Relaxed surfaces of RbC9Ta9 (P4/mmm)

Miller indices refer to the conventional cell with roughly a = 3.2 Å, c = 24.2 Å. A slab's termination, or an adsorbate's site, needn't be the most stable one. Unless it was free, the lattice is the bulk crystal's, which may come from another functional.

A (001) slab (18 C, 2 Rb and 18 Ta atoms), relaxed in r2SCAN with the first 28 atoms held:
38
Lattice="4.4534 0 0 0 4.4534 0 0 0 40.1185" pbc="T T F"
C 2.227 0 13.334
C 0 2.227 13.334
Ta 0 0 13.398
Ta 2.227 2.227 13.398
C 0 0 15.615
Ta 2.227 0 15.565
Ta 0 2.227 15.565
C 2.227 2.227 15.615
C 2.227 0 17.803
C 0 2.227 17.803
Ta 0 0 17.864
Ta 2.227 2.227 17.864
C 0 0 20.059
Ta 2.227 0 20.059
Ta 0 2.227 20.059
C 2.227 2.227 20.059
Ta 0 0 22.254
C 2.227 0 22.316
C 0 2.227 22.316
Ta 2.227 2.227 22.254
C 0 0 24.504
C 2.227 2.227 24.504
Ta 2.227 0 24.554
Ta 0 2.227 24.554
Ta 0 0 26.721
Ta 2.227 2.227 26.721
C 2.227 0 26.784
C 0 2.227 26.784
Rb 0 0 7.957
C 0 0 11.04
C 2.227 2.227 11.019
Ta 2.227 0 11.262
Ta 0 2.227 11.262
Ta 2.227 0 28.856
Ta 0 2.227 28.856
C 0 0 29.099
C 2.227 2.227 29.079
Rb 2.227 2.227 32.162

A (001) slab (9 C, 1 Rb and 9 Ta atoms), relaxed in r2SCAN with the first 12 atoms held:
19
Lattice="3.149 0 0 0 3.149 0 0 0 37.0421" pbc="T T F"
C 0 0 12.539
Ta 1.575 1.575 12.488
C 1.575 1.575 14.726
Ta 0 0 14.788
C 0 0 16.983
Ta 1.575 1.575 16.983
Ta 0 0 19.178
C 1.575 1.575 19.24
C 0 0 21.427
Ta 1.575 1.575 21.478
Ta 0 0 23.644
C 1.575 1.575 23.708
C 0 0 7.992
Ta 1.575 1.575 8.192
Ta 0 0 10.33
C 1.575 1.575 10.263
Ta 1.575 1.575 25.787
C 0 0 26.006
Rb 0 0 29
